Relaxed surfaces of Tl3AsS3 (R3m)

Miller indices refer to the conventional cell with roughly a = 9.5 Å, c = 6.9 Å. A slab's termination, or an adsorbate's site, needn't be the most stable one. Unless it was free, the lattice is the bulk crystal's, which may come from another functional.

A (10-11) slab (3 As, 9 S and 9 Tl atoms), relaxed in r2SCAN+rVV10 with the first 7 atoms held:
21
Lattice="5.9934 0 0 -1.6321 5.7668 0 0 0 28.3754" pbc="T T F"
Tl 0.608 0.804 12.548
As 2.751 3.638 13.442
S 3.831 0.058 13.538
S -0.988 3.702 13.538
S 2.199 2.908 15.505
Tl 4.97 1.711 15.828
Tl 0.293 5.248 15.828
Tl 2.448 3.237 7.276
As 0.157 0.208 8.04
S 2.391 0.283 8.231
S -0.379 2.378 8.231
S 3.855 5.098 10.039
Tl 3.695 1.742 10.488
Tl 0.67 4.03 10.488
Tl 3.338 4.414 17.868
As 1.109 1.466 18.841
S 3.376 1.543 18.938
S 0.565 3.669 18.938
S 0.552 0.73 20.877
Tl 4.691 3.071 21.151
Tl 1.677 5.35 21.151

A (11-20) slab (3 As, 9 S and 9 Tl atoms), relaxed in r2SCAN+rVV10:
21
Lattice="5.9934 0 0 2.7291 6.4514 0 0 0 29.8242" pbc="T T F"
Tl 7.052 3.953 7.468
S 3.896 4.824 8.388
As 4.24 3.351 10.027
S 6.518 3.262 10.141
Tl 7.92 6.206 10.236
Tl 2.216 0.963 11.925
S 3.75 4.567 11.882
Tl 6.527 4.202 13.067
S 5.453 1.369 13.165
As 5.988 0.04 14.912
S 2.242 0.105 14.912
Tl 3.478 2.866 14.912
S 5.453 1.369 16.659
Tl 6.527 4.202 16.757
Tl 2.216 0.963 17.899
S 3.75 4.567 17.942
Tl 7.92 6.206 19.588
S 6.518 3.262 19.684
As 4.24 3.351 19.797
S 3.896 4.824 21.437
Tl 7.052 3.953 22.357

A (11-23) slab (6 As, 18 S and 18 Tl atoms), relaxed in r2SCAN+rVV10 with the first 16 atoms held:
42
Lattice="5.9934 0 0 1.6321 14.6992 0 0 0 27.6984" pbc="T T F"
S 0.644 3.919 11.509
Tl 0.608 0.887 11.631
Tl 3.557 8.685 12.106
S 3.831 1.942 12.281
Tl 6.602 6.607 12.917
S 3.831 5.375 13.053
As 4.383 13.272 13.494
S 6.638 13.247 13.607
Tl 6.602 10.214 13.729
Tl 1.925 3.313 14.204
S 3.831 11.27 14.379
Tl 4.97 1.236 15.016
S 2.199 0.003 15.151
As 2.751 7.9 15.592
S 5.005 7.875 15.705
Tl 4.97 4.843 15.827
As 7.572 14.589 7.295
Tl 3.958 11.531 7.457
S 3.821 14.514 7.529
S 7.02 12.565 8.139
Tl 2.425 2.486 8.625
S 5.415 1.371 8.926
As 6.015 9.233 9.297
Tl 2.291 6.197 9.523
S 2.266 9.19 9.45
Tl 5.248 13.96 10.126
S 5.476 7.242 10.202
Tl 2.21 11.921 10.777
S 5.429 10.696 10.932
As 4.394 3.943 11.386
Tl 1.879 12.64 16.256
S 2.191 5.906 16.531
Tl 4.895 10.523 17.05
S 2.187 9.341 17.215
As 1.009 2.567 17.636
S 3.281 2.528 17.817
Tl 4.834 14.269 17.917
Tl 6.302 7.316 18.336
S 0.434 0.567 18.497
S 6.415 4.026 19.249
Tl 3.232 5.148 19.207
Tl 4.734 1.95 20.395

A (01-12) slab (4 As, 12 S and 12 Tl atoms), relaxed in r2SCAN+rVV10 with the first 11 atoms held:
28
Lattice="5.9934 0 0 0 9.5606 0 0 0 26.9554" pbc="T T F"
Tl 0.608 1.848 11.326
Tl 0.608 7.712 11.326
S 3.831 3.021 11.728
S 3.831 6.539 11.728
Tl 1.925 4.78 13.304
As 2.751 0 13.651
S 5.005 0 13.767
Tl 4.97 2.932 14.551
Tl 4.97 6.629 14.551
S 2.199 1.759 14.954
S 2.199 7.801 14.954
As 5.947 0 7.296
S 2.2 0 7.503
Tl 2.388 2.86 8.089
Tl 2.388 6.7 8.089
S 5.423 1.792 8.576
S 5.423 7.769 8.576
Tl 3.62 0 10.183
As 4.426 4.78 10.428
S 0.677 4.78 10.595
Tl 0.24 0 16.475
As 0.995 4.78 16.84
S 3.273 4.78 16.99
Tl 3.207 1.926 17.751
Tl 3.207 7.634 17.751
S 0.434 3.015 18.122
S 0.434 6.545 18.122
Tl 4.706 4.78 19.65

A (0001) slab (5 As, 15 S and 15 Tl atoms), relaxed in r2SCAN+rVV10 with the first 11 atoms held:
35
Lattice="9.5606 0 0 4.7803 8.2797 0 0 0 25.433" pbc="T T F"
Tl 9.561 2.134 11.228
Tl 6.629 7.212 11.228
Tl 12.492 7.212 11.228
As 4.78 2.76 11.87
S 3.021 1.744 12.855
S 6.539 1.744 12.855
S 4.78 4.791 12.855
Tl 7.712 4.453 13.563
Tl 11.409 4.453 13.563
Tl 9.561 7.654 13.563
As 0 0 14.205
As 0 0 7.258
S 9.561 2.027 8.245
S 6.535 7.266 8.245
S 12.586 7.266 8.245
Tl 2.878 1.661 8.843
Tl 6.683 1.661 8.843
Tl 4.78 4.957 8.843
As 9.561 5.52 9.501
S 7.801 4.504 10.533
S 11.32 4.504 10.533
S 9.561 7.551 10.533
S 9.561 2.03 15.197
S 6.538 7.265 15.197
S 12.583 7.265 15.197
Tl 2.923 1.688 15.853
Tl 6.637 1.688 15.853
Tl 4.78 4.904 15.853
As 9.561 5.52 16.459
S 7.797 4.502 17.451
S 11.324 4.502 17.451
S 9.561 7.556 17.451
Tl 9.561 2.314 18.181
Tl 6.785 7.123 18.181
Tl 12.337 7.123 18.181

A (31-42) slab (6 As, 18 S and 18 Tl atoms), relaxed in r2SCAN+rVV10 with the first 21 atoms held:
42
Lattice="5.9934 0 0 -0.5352 16.0589 0 0 0 28.7133" pbc="T T F"
Tl 3.337 9.64 11.911
S 3.831 1.881 12.223
Tl 0.293 7.538 12.654
As 3.848 15.846 12.861
S 0.109 15.939 12.93
Tl 1.705 12.877 12.961
S 2.199 5.224 13.129
Tl 4.97 4.203 13.832
S 4.928 12.503 14.143
Tl 1.925 2.1 14.574
As 5.48 10.409 14.781
S 1.741 10.502 14.85
Tl 3.337 7.439 14.882
S 3.296 15.846 15.05
Tl 0.073 14.824 15.752
S 0.567 7.065 16.064
Tl 3.022 12.721 16.495
As 1.119 4.971 16.702
Tl 4.97 2.002 16.802
S 3.373 5.064 16.77
S 4.928 10.408 16.97
Tl 3.646 13.008 7.465
S 0.799 12.959 8.616
As 1.133 10.785 8.976
S 3.407 10.719 9.105
Tl 5.11 7.79 9.151
S 2.278 7.341 10.319
As 2.791 5.241 10.934
Tl 4.777 12.957 10.874
Tl 0.653 2.31 11.041
S 5.04 5.341 11.022
S 0.521 10.554 11.163
Tl 1.672 9.414 17.589
S 2.198 1.633 18.037
Tl 4.706 7.256 18.354
As 2.196 15.574 18.667
S 4.471 15.705 18.671
S 0.557 4.948 18.873
Tl 3.312 3.994 19.527
Tl 0.364 1.801 20.326
Tl 5.188 14.029 20.82
S 1.716 15.535 20.842

A (12-32) slab (5 As, 15 S and 15 Tl atoms), relaxed in r2SCAN+rVV10 with the first 16 atoms held:
35
Lattice="7.2303 0 0 -2.7059 10.9546 0 0 0 28.0282" pbc="T T F"
Tl -0.162 6.971 11.494
S 1.448 1.603 11.872
Tl 1.009 10.539 11.867
S 2.737 5.2 12.115
As 0.036 0.021 12.647
Tl -0.162 3.744 13.298
S -1.258 9.487 13.59
Tl 3.453 2.799 13.827
Tl 4.624 6.367 14.201
S 2.357 8.386 14.206
S 6.352 1.028 14.449
As 0.946 6.804 14.981
Tl 0.747 10.527 15.632
S 2.357 5.315 15.923
Tl 4.362 9.582 16.161
S 5.972 4.214 16.54
Tl 4.196 8.023 7.682
As 0.668 8.672 8.183
S 2.232 10.164 8.786
Tl 2.655 1.109 8.914
S 1.563 6.814 9.081
Tl 0.1 3.755 9.459
S 5.155 5.721 9.568
S -0.99 9.307 9.637
As 3.645 4.224 10.3
Tl 3.503 8.023 11.092
S 5.023 2.672 11.19
Tl 0.937 2.191 16.587
S 0.043 7.804 16.776
As 4.516 2.629 17.27
Tl 4.395 6.311 17.898
S 5.886 1.113 18.221
Tl 0.771 5.433 18.423
S 3.58 3.632 19.058
Tl 4.769 1.707 20.705

A (02-21) slab (4 As, 12 S and 12 Tl atoms), relaxed in r2SCAN+rVV10 with the first 12 atoms held:
28
Lattice="7.2303 0 0 -0.9093 7.1729 0 0 0 30.1155" pbc="T T F"
As -0.873 7.141 12.012
Tl 2.543 4.13 12.224
S 1.448 1.069 13.387
S 5.443 5.602 13.387
S 5.063 1.91 14.328
Tl 0.099 3.82 14.98
Tl 2.543 6.594 14.98
As 3.651 3.154 15.576
Tl 7.068 0.143 15.788
S 2.737 1.615 16.951
S 5.063 4.255 16.951
S 1.448 5.096 17.892
Tl -0.329 4.197 8.231
Tl 2.116 6.972 8.231
As 3.317 3.448 8.48
S 4.997 1.968 8.688
S 1.754 2.416 9.753
S 4.145 5.129 9.753
S 0.579 5.862 10.827
Tl 3.807 0.642 11.491
Tl 6.163 3.315 11.491
Tl -0.162 2.685 18.596
Tl 3.637 6.996 18.596
As -0.026 6.395 19.085
Tl 3.48 3.305 19.296
S 2.252 0.336 20.484
S 6.271 4.896 20.484
Tl 1.579 4.98 21.772

A (21-31) slab (4 As, 12 S and 12 Tl atoms), relaxed in r2SCAN+rVV10 with the first 12 atoms held:
28
Lattice="5.9934 0 0 1.0969 10.7935 0 0 0 28.229" pbc="T T F"
As 4.383 0.821 12.287
S 0.644 0.925 12.338
Tl 4.97 5.339 12.457
Tl 3.337 8.711 12.915
Tl 1.925 3.402 13.562
S 6.56 8.553 14.144
S 3.831 1.21 14.441
As 1.119 6.606 15.145
S 3.373 6.709 15.196
Tl 0.608 0.33 15.314
Tl 4.97 3.702 15.772
Tl 4.654 9.186 16.419
Tl 5.269 7.813 7.474
S 2.403 7.966 8.605
As 2.749 5.903 9.375
S 5.024 5.874 9.508
Tl 0.726 2.966 10.061
Tl 6.407 8.403 10.839
S 3.878 2.78 11.301
S 2.144 6.094 11.567
S 2.197 3.573 17.057
S 6.56 7.008 17.289
S 4.998 1.717 18.033
As 2.722 1.603 18.063
Tl 3.312 6.168 18.092
Tl 6.345 4.158 19.261
S 2.249 1.975 20.209
Tl 5.713 0.506 20.476

A (01-11) slab (6 As, 18 S and 18 Tl atoms), relaxed in r2SCAN+rVV10 with the first 19 atoms held:
42
Lattice="9.5606 0 0 -4.7803 10.8454 0 0 0 27.3523" pbc="T T F"
Tl 4.78 4.866 11.239
As 0 5.758 11.325
Tl -2.932 8.144 11.525
Tl 2.932 8.144 11.525
S 0 2.223 12.548
S -1.759 5.619 12.733
S 1.759 5.619 12.733
Tl 0 9.99 13.022
As 0 0.036 13.108
Tl 2.932 2.422 13.307
Tl 6.629 2.422 13.307
S 4.78 7.346 14.33
S -3.021 10.742 14.516
S 3.021 10.742 14.516
Tl 0 4.268 14.805
As 4.78 5.16 14.891
Tl -1.848 7.545 15.09
Tl 1.848 7.545 15.09
S 4.78 1.624 16.113
As 4.78 6.818 8.059
Tl -1.864 8.771 8.272
Tl 1.864 8.771 8.272
S 4.78 8.968 8.743
S 4.78 2.801 9.01
S 2.958 6.117 9.224
S 6.603 6.117 9.224
As 4.78 0.631 9.552
Tl 1.899 3.062 9.652
Tl 7.661 3.062 9.652
S 0 7.966 10.775
S 2.991 0.464 10.907
S 6.569 0.464 10.907
S 3.015 5.023 16.297
S 6.546 5.023 16.297
Tl 4.78 9.293 16.601
As 0 10.252 16.606
Tl 1.918 1.756 16.844
Tl 7.642 1.756 16.844
S -1.755 10.058 18.004
S 1.755 10.058 18.004
Tl 4.78 3.822 18.228
Tl 0 9.237 20.02
